Relaxed structures from a DFT study of these cases:
- W (Im-3m)
- pseudomorphic W on bare θ-TaN(0001), ending in Ta

They can include metastable forms and reference structures, such as a clean host or a free molecule. Learned potentials proposed many of the starting structures, and made any amorphous part.

Whole layers (N3Ta4W, net moment 0.3 μB), relaxed in r2SCAN+rVV10 with the first 3 atoms held:
8
Lattice="2.5375 -1.465 0 0 2.93 0 0 0 30.6" pbc="T T F"
Ta 0 0 2
N 0.846 1.465 3.44
Ta 0 0 4.88
N 0.846 1.465 6.324
Ta 0 0 7.767
N 0.846 1.465 9.199
Ta 0 0 10.648
W 0.846 1.465 13.076

Whole layers (N3Ta4W, net moment 0.3 μB), relaxed in r2SCAN+rVV10 with the first 3 atoms held:
8
Lattice="2.5375 -1.465 0 0 2.93 0 0 0 30.6" pbc="T T F"
Ta 0 0 2
N 0.846 1.465 3.44
Ta 0 0 4.88
N 0.846 1.465 6.323
Ta 2.537 -1.465 7.766
N 0.846 1.465 9.193
Ta 0.067 0 10.648
W 1.278 0 12.983

Whole layers (N3Ta4W, net moment 0.3 μB), relaxed in r2SCAN+rVV10 with the first 3 atoms held:
8
Lattice="2.5375 -1.465 0 0 2.93 0 0 0 30.6" pbc="T T F"
Ta 0 0 2
N 0.846 1.465 3.44
Ta 0 0 4.88
N 0.846 1.465 6.323
Ta 0 0 7.766
N 0.846 1.465 9.195
Ta 0 0 10.661
W 0 0 13.269

Whole layers (N3Ta4W, net moment 0.3 μB), relaxed in r2SCAN+rVV10 with the first 3 atoms held:
8
Lattice="2.5375 -1.465 0 0 2.93 0 0 0 30.6" pbc="T T F"
Ta 0 0 2
N 0.846 1.465 3.44
Ta 0 0 4.88
N 0.846 1.465 6.324
Ta 2.536 -1.463 7.766
N 0.845 1.467 9.189
Ta 0.012 2.909 10.661
W 1.281 0.712 12.909

Whole layers (N3Ta4W), relaxed in PBEsol with the first 3 atoms held:
8
Lattice="2.5375 -1.465 0 0 2.93 0 0 0 30.6" pbc="T T F"
Ta 0 0 2
N 0.846 1.465 3.44
Ta 0 0 4.88
N 0.846 1.465 6.318
Ta 2.537 -1.464 7.755
N 0.846 1.465 9.169
Ta 0.014 2.906 10.634
W 1.28 0.713 12.883

Whole layers (N3Ta4W), relaxed in rev-vdW-DF2 with the first 3 atoms held:
8
Lattice="2.5375 -1.465 0 0 2.93 0 0 0 30.6" pbc="T T F"
Ta 0 0 2
N 0.846 1.465 3.44
Ta 0 0 4.88
N 0.846 1.465 6.331
Ta 2.536 -1.463 7.779
N 0.846 1.466 9.209
Ta 0.012 2.91 10.684
W 1.273 0.725 12.964

Whole layers (N3Ta4W), relaxed in RPBE with the first 3 atoms held:
8
Lattice="2.5375 -1.465 0 0 2.93 0 0 0 30.6" pbc="T T F"
Ta 0 0 2
N 0.846 1.465 3.44
Ta 0 0 4.88
N 0.846 1.465 6.348
Ta 2.537 -1.464 7.811
N 0.846 1.466 9.26
Ta 0.009 2.915 10.746
W 1.265 0.739 13.068

Whole layers (N3Ta4W2, net moment 0.3 μB), relaxed in r2SCAN+rVV10 with the first 3 atoms held:
9
Lattice="2.5375 -1.465 0 0 2.93 0 0 0 30.6" pbc="T T F"
Ta 0 0 2
N 0.846 1.465 3.44
Ta 0 0 4.88
N 0.846 1.465 6.325
Ta 2.536 1.462 7.766
N 0.844 1.462 9.188
Ta 0.007 0.01 10.652
W 1.26 2.177 12.983
W 2.527 1.438 15.063

Whole layers (N3Ta4W2, net moment 0.3 μB), relaxed in r2SCAN+rVV10 with the first 3 atoms held:
9
Lattice="2.5375 -1.465 0 0 2.93 0 0 0 30.6" pbc="T T F"
Ta 0 0 2
N 0.846 1.465 3.44
Ta 0 0 4.88
N 0.846 1.465 6.325
Ta 0.003 0 7.766
N 0.849 1.465 9.188
Ta 2.525 1.465 10.652
W 0.028 1.465 12.983
W 0.037 0 15.062

Whole layers (N3Ta4W2, net moment 0.3 μB), relaxed in r2SCAN+rVV10 with the first 3 atoms held:
9
Lattice="2.5375 -1.465 0 0 2.93 0 0 0 30.6" pbc="T T F"
Ta 0 0 2
N 0.846 1.465 3.44
Ta 0 0 4.88
N 0.846 1.465 6.322
Ta 0.002 0 7.766
N 0.847 1.465 9.187
Ta 2.516 1.465 10.658
W 0.101 1.465 13.003
W 1.259 1.465 15.17

Whole layers (N3Ta4W2, net moment 0.3 μB), relaxed in r2SCAN+rVV10 with the first 3 atoms held:
9
Lattice="2.5375 -1.465 0 0 2.93 0 0 0 30.6" pbc="T T F"
Ta 0 0 2
N 0.846 1.465 3.44
Ta 0 0 4.88
N 0.846 1.465 6.322
Ta 0 0 7.767
N 0.846 1.465 9.185
Ta 0 0 10.656
W 0 0 13.308
W 0.846 1.465 15.514

Whole layers (N3Ta4W2, net moment 0.3 μB), relaxed in r2SCAN+rVV10 with the first 3 atoms held:
9
Lattice="2.5375 -1.465 0 0 2.93 0 0 0 30.6" pbc="T T F"
Ta 0 0 2
N 0.846 1.465 3.44
Ta 0 0 4.88
N 0.846 1.465 6.325
Ta 2.537 1.465 7.767
N 0.844 1.465 9.195
Ta 0.015 0 10.647
W 1.444 0 13.031
W 0.111 1.465 15.215

Whole layers (N3Ta4W2, net moment 0.3 μB), relaxed in r2SCAN+rVV10 with the first 3 atoms held:
9
Lattice="2.5375 -1.465 0 0 2.93 0 0 0 30.6" pbc="T T F"
Ta 0 0 2
N 0.846 1.465 3.44
Ta 0 0 4.88
N 0.846 1.465 6.325
Ta 2.536 -1.463 7.766
N 0.844 1.467 9.188
Ta 0.007 2.918 10.652
W 1.256 0.755 12.983
W 2.52 -1.435 15.063

Whole layers (N3Ta4W2), relaxed in PBEsol with the first 3 atoms held:
9
Lattice="2.5375 -1.465 0 0 2.93 0 0 0 30.6" pbc="T T F"
Ta 0 0 2
N 0.846 1.465 3.44
Ta 0 0 4.88
N 0.846 1.465 6.318
Ta 2.536 -1.462 7.755
N 0.844 1.468 9.169
Ta 0.006 2.919 10.627
W 1.231 0.798 12.953
W 2.487 -1.377 15.021

Whole layers (N3Ta4W2), relaxed in rev-vdW-DF2 with the first 3 atoms held:
9
Lattice="2.5375 -1.465 0 0 2.93 0 0 0 30.6" pbc="T T F"
Ta 0 0 2
N 0.846 1.465 3.44
Ta 0 0 4.88
N 0.846 1.465 6.33
Ta 2.536 -1.463 7.779
N 0.844 1.467 9.207
Ta 0.006 2.919 10.678
W 1.228 0.803 13.024
W 2.485 -1.375 15.117

Whole layers (N3Ta4W2), relaxed in RPBE with the first 3 atoms held:
9
Lattice="2.5375 -1.465 0 0 2.93 0 0 0 30.6" pbc="T T F"
Ta 0 0 2
N 0.846 1.465 3.44
Ta 0 0 4.88
N 0.846 1.464 6.346
Ta 2.536 -1.464 7.811
N 0.845 1.466 9.255
Ta 0.005 2.919 10.741
W 1.227 0.799 13.124
W 2.49 -1.389 15.251

Whole layers (N3Ta4W3, net moment 0.3 μB), relaxed in r2SCAN+rVV10 with the first 3 atoms held:
10
Lattice="2.5375 -1.465 0 0 2.93 0 0 0 30.6" pbc="T T F"
Ta 0 0 2
N 0.846 1.465 3.44
Ta 0 0 4.88
N 0.846 1.465 6.321
Ta 2.536 -1.463 7.766
N 0.846 1.466 9.184
Ta 0.013 2.91 10.655
W 1.257 0.709 12.943
W 2.436 1.517 15.193
W 1.252 -0.683 17.285

Whole layers (N3Ta4W3, net moment 0.3 μB), relaxed in r2SCAN+rVV10 with the first 3 atoms held:
10
Lattice="2.5375 -1.465 0 0 2.93 0 0 0 30.6" pbc="T T F"
Ta 0 0 2
N 0.846 1.465 3.44
Ta 0 0 4.88
N 0.846 1.464 6.323
Ta 0.002 0 7.766
N 0.847 1.464 9.191
Ta 2.523 1.462 10.657
W 0.124 1.468 13.037
W 1.375 0.704 15.275
W 0.103 1.423 17.362

Whole layers (N3Ta4W3, net moment 0.3 μB), relaxed in r2SCAN+rVV10 with the first 3 atoms held:
10
Lattice="2.5375 -1.465 0 0 2.93 0 0 0 30.6" pbc="T T F"
Ta 0 0 2
N 0.846 1.465 3.44
Ta 0 0 4.88
N 0.846 1.465 6.323
Ta 2.536 -1.462 7.766
N 0.846 1.465 9.188
Ta 0.005 2.922 10.654
W 1.257 0.754 12.975
W 2.52 -1.434 15.202
W 1.248 0.769 17.308

Whole layers (N3Ta4W3, net moment 0.3 μB), relaxed in r2SCAN+rVV10 with the first 3 atoms held:
10
Lattice="2.5375 -1.465 0 0 2.93 0 0 0 30.6" pbc="T T F"
Ta 0 0 2
N 0.846 1.465 3.44
Ta 0 0 4.88
N 0.846 1.465 6.327
Ta 2.537 1.465 7.766
N 0.845 1.465 9.197
Ta 0.039 0 10.649
W 1.356 0 13.002
W 0.145 1.465 15.291
W 0.147 0 17.359

Whole layers (N3Ta4W3, net moment 0.3 μB), relaxed in r2SCAN+rVV10 with the first 3 atoms held:
10
Lattice="2.5375 -1.465 0 0 2.93 0 0 0 30.6" pbc="T T F"
Ta 0 0 2
N 0.846 1.465 3.44
Ta 0 0 4.88
N 0.846 1.465 6.323
Ta 0.003 0 7.766
N 0.844 1.465 9.188
Ta 2.526 1.465 10.654
W 0.024 1.465 12.974
W 0.034 0 15.202
W 0.04 1.465 17.308

Whole layers (N3Ta4W3, net moment 0.3 μB), relaxed in r2SCAN+rVV10 with the first 3 atoms held:
10
Lattice="2.5375 -1.465 0 0 2.93 0 0 0 30.6" pbc="T T F"
Ta 0 0 2
N 0.846 1.465 3.44
Ta 0 0 4.88
N 0.846 1.465 6.319
Ta 2.536 1.465 7.766
N 0.845 1.465 9.182
Ta 2.527 1.465 10.655
W 1.194 1.465 13.035
W 2.407 0 15.321
W 2.387 1.465 17.398

Whole layers (N3Ta4W3, net moment 0.3 μB), relaxed in r2SCAN+rVV10 with the first 3 atoms held:
10
Lattice="2.5375 -1.465 0 0 2.93 0 0 0 30.6" pbc="T T F"
Ta 0 0 2
N 0.846 1.465 3.44
Ta 0 0 4.88
N 0.846 1.466 6.323
Ta 0.002 0 7.767
N 0.847 1.466 9.191
Ta 2.524 1.468 10.657
W 0.121 1.456 13.036
W 1.367 -0.702 15.275
W 0.093 1.511 17.362

Whole layers (N3Ta4W3), relaxed in PBEsol with the first 3 atoms held:
10
Lattice="2.5375 -1.465 0 0 2.93 0 0 0 30.6" pbc="T T F"
Ta 0 0 2
N 0.846 1.465 3.44
Ta 0 0 4.88
N 0.846 1.465 6.316
Ta 2.536 -1.462 7.755
N 0.846 1.465 9.169
Ta 0.006 2.92 10.629
W 1.246 0.772 12.945
W 2.499 -1.399 15.161
W 1.224 0.811 17.259

Whole layers (N3Ta4W3), relaxed in rev-vdW-DF2 with the first 3 atoms held:
10
Lattice="2.5375 -1.465 0 0 2.93 0 0 0 30.6" pbc="T T F"
Ta 0 0 2
N 0.846 1.465 3.44
Ta 0 0 4.88
N 0.846 1.465 6.328
Ta 2.536 -1.462 7.779
N 0.846 1.465 9.206
Ta 0.006 2.92 10.68
W 1.244 0.776 13.017
W 2.498 -1.395 15.253
W 1.222 0.815 17.376

Whole layers (N3Ta4W3), relaxed in RPBE with the first 3 atoms held:
10
Lattice="2.5375 -1.465 0 0 2.93 0 0 0 30.6" pbc="T T F"
Ta 0 0 2
N 0.846 1.465 3.44
Ta 0 0 4.88
N 0.845 1.466 6.344
Ta 2.535 -1.46 7.81
N 0.844 1.469 9.254
Ta 0.002 2.927 10.742
W 1.235 0.791 13.117
W 2.492 -1.385 15.385
W 1.217 0.822 17.537
